Relaxed point defects in Cs3GeTe3 (C2/c)

Each is one defect in a periodic cell, named by the atoms that it adds and removes. Nearby atoms may have rearranged, and its site needn't be the most stable one. Unless it was free, the lattice is the bulk crystal's, which may come from another functional.

One interstitial H atom (Cs24Ge8HTe24, charge +1), relaxed in r2SCAN+rVV10:
57
Lattice="0 -14.2557 0 -7.3715 -7.1279 -9.9658 9.7191 -7.1279 -10.0633" pbc="T T T"
Cs 1.945 -22.845 -17.462
Cs 2.006 -13.12 -17.478
Cs 0.4 -18.781 -16.33
Te 3.299 -16.254 -15.83
Ge -1.324 -24.82 -15.414
Te 4.029 -20.35 -15.26
Te -0.506 -22.418 -14.784
Ge 4.845 -17.948 -14.628
Te 0.22 -12.26 -14.213
Cs 3.117 -23.985 -13.71
Cs -3.486 -20.916 -13.254
Cs 5.138 -13.808 -13.265
Te -1.661 -17.558 -13.086
Te 6.783 -10.4 -13.071
Cs 1.576 -19.922 -12.58
Cs 1.512 -15.395 -12.563
Te 4.647 -17.556 -12.05
Te -3.91 -10.403 -11.986
Cs 6.349 -20.927 -11.797
Cs -2.221 -13.811 -11.747
Cs 8.229 -16.817 -11.34
Cs -0.232 -9.78 -11.269
Te 2.681 -12.261 -10.779
Te -5.988 -19.388 -10.742
Ge -1.474 -17.993 -10.578
Ge 6.642 -10.811 -10.48
Te 3.396 -8.172 -10.176
Te -5.214 -15.264 -10.103
H -3.1 -17.829 -9.984
Te -0.97 -20.387 -9.862
Te 7.496 -13.213 -9.898
Ge 4.249 -10.575 -9.596
Ge -4.727 -17.663 -9.39
Te 8.211 -9.124 -9.301
Te -0.216 -16.257 -9.236
Cs 2.662 -18.822 -8.735
Cs -5.965 -11.606 -8.707
Cs 4.542 -14.713 -8.277
Cs -3.972 -7.577 -8.233
Te 6.249 -18.081 -8.026
Te -2.291 -10.984 -7.991
Cs 0.918 -13.043 -7.482
Cs 0.925 -8.732 -7.495
Te 4.108 -10.987 -7.005
Te -4.542 -18.096 -6.881
Cs 5.749 -7.576 -6.817
Cs -2.715 -14.731 -6.717
Cs -0.817 -4.542 -6.291
Te 2.075 -16.272 -5.804
Ge -2.472 -10.566 -5.414
Te 2.794 -6.104 -5.164
Te -1.625 -8.156 -4.849
Ge 3.645 -3.695 -4.598
Te -0.901 -12.243 -4.204
Cs 1.99 -9.719 -3.717
Cs 0.253 -15.475 -2.532
Cs 0.253 -5.533 -2.516

One interstitial H atom (Cs24Ge8HTe24, charge -1), loosely relaxed in r2SCAN+rVV10:
57
Lattice="0 -14.2557 0 -7.3715 -7.1279 -9.9658 9.7191 -7.1279 -10.0633" pbc="T T T"
Cs 2.132 -23.002 -17.458
Cs 2.086 -13.032 -17.526
Cs 0.22 -18.707 -16.423
Te 3.217 -16.209 -15.722
Ge -1.265 -24.808 -15.456
Te 3.944 -20.328 -15.162
Te -0.42 -22.398 -14.853
Ge 4.774 -17.913 -14.559
Te 0.287 -12.249 -14.278
Cs 3.29 -9.771 -13.585
Te 7.135 -10.379 -13.397
Cs -3.416 -20.838 -13.301
Cs 5.065 -13.67 -13.054
Te -1.783 -17.45 -12.974
Cs 1.378 -19.729 -12.552
Cs 1.427 -15.436 -12.476
Te 4.637 -17.549 -11.972
Te -3.871 -10.379 -12.031
Cs 6.211 -21.079 -11.77
Cs -2.103 -13.719 -11.703
Cs 8.325 -16.91 -11.292
Cs -0.301 -9.689 -11.293
Te -5.844 -19.36 -10.752
Ge 7.025 -10.756 -10.724
Te 2.312 -12.319 -10.602
Ge -1.915 -17.92 -10.408
Te -5.072 -15.251 -10.061
Te 3.105 -8.123 -10.121
H 5.399 -10.688 -9.988
Te -1.133 -20.355 -9.89
Te 7.772 -13.226 -9.921
Ge -4.288 -17.684 -9.54
Te 8.572 -9.022 -9.428
Ge 3.817 -10.577 -9.303
Te -0.352 -16.246 -9.201
Cs 2.553 -18.703 -8.744
Cs -5.914 -11.665 -8.655
Cs 4.677 -14.529 -8.267
Cs -4.102 -7.632 -8.26
Te 6.226 -18.068 -8.072
Te -2.337 -10.962 -7.921
Cs 0.756 -13.149 -7.366
Cs 0.74 -8.638 -7.407
Te -4.419 -18.15 -6.975
Cs 5.809 -7.669 -6.957
Te 3.746 -10.953 -6.651
Cs -2.78 -14.767 -6.645
Cs -0.713 -4.607 -6.39
Te 2.178 -16.267 -5.867
Ge -2.556 -10.533 -5.347
Te 2.945 -6.11 -5.241
Te -1.785 -8.108 -4.753
Ge 3.718 -3.685 -4.638
Te -1.019 -12.212 -4.119
Cs 1.893 -9.607 -3.608
Cs 0.402 -15.334 -2.613
Cs 0.424 -5.578 -2.583

One interstitial H atom (Cs24Ge8HTe24, atomic moments summing to 0.6 μB), relaxed in r2SCAN+rVV10:
57
Lattice="0 -14.2557 0 -7.3715 -7.1279 -9.9658 9.7191 -7.1279 -10.0633" pbc="T T T"
Cs 2.119 -22.979 -17.464
Cs 2.089 -13.03 -17.513
Cs 0.305 -18.739 -16.371
Te 3.227 -16.235 -15.76
Ge -1.278 -24.802 -15.442
Te 3.936 -20.332 -15.154
Te -0.427 -22.395 -14.852
Ge 4.783 -17.923 -14.568
Te 0.279 -12.236 -14.255
Cs 3.202 -9.737 -13.636
Cs -3.426 -20.87 -13.286
Cs 5.055 -13.729 -13.163
Te 7.009 -10.409 -13.243
Te -1.786 -17.471 -12.993
Cs 1.391 -19.753 -12.544
Cs 1.422 -15.444 -12.499
Te 4.631 -17.526 -11.987
Te -3.892 -10.388 -12.026
Cs 6.252 -20.995 -11.746
Cs -2.159 -13.749 -11.701
Cs 8.301 -16.858 -11.277
Cs -0.32 -9.677 -11.272
Te -5.862 -19.354 -10.736
Te 2.417 -12.276 -10.673
Ge 7.064 -10.819 -10.66
Ge -1.915 -17.921 -10.413
Te -5.117 -15.262 -10.086
Te 3.181 -8.102 -10.124
H 5.436 -10.672 -10.017
Te -1.095 -20.34 -9.857
Te 7.697 -13.245 -9.916
Ge -4.293 -17.681 -9.535
Ge 3.811 -10.526 -9.381
Te 8.46 -9.064 -9.372
Te -0.345 -16.249 -9.213
Cs 2.578 -18.741 -8.765
Cs -5.892 -11.672 -8.672
Cs 4.631 -14.607 -8.289
Cs -4.051 -7.6 -8.25
Te 6.246 -18.08 -8.054
Te -2.314 -10.962 -7.92
Cs 0.805 -13.109 -7.376
Cs 0.734 -8.611 -7.388
Te -4.425 -18.128 -6.956
Cs 5.83 -7.621 -6.87
Te 3.873 -10.934 -6.799
Cs -2.782 -14.735 -6.656
Cs -0.748 -4.555 -6.344
Te 2.159 -16.265 -5.864
Ge -2.541 -10.54 -5.348
Te 2.908 -6.098 -5.239
Te -1.75 -8.124 -4.746
Ge 3.7 -3.682 -4.632
Te -0.995 -12.207 -4.115
Cs 1.911 -9.661 -3.639
Cs 0.354 -15.368 -2.6
Cs 0.426 -5.606 -2.598
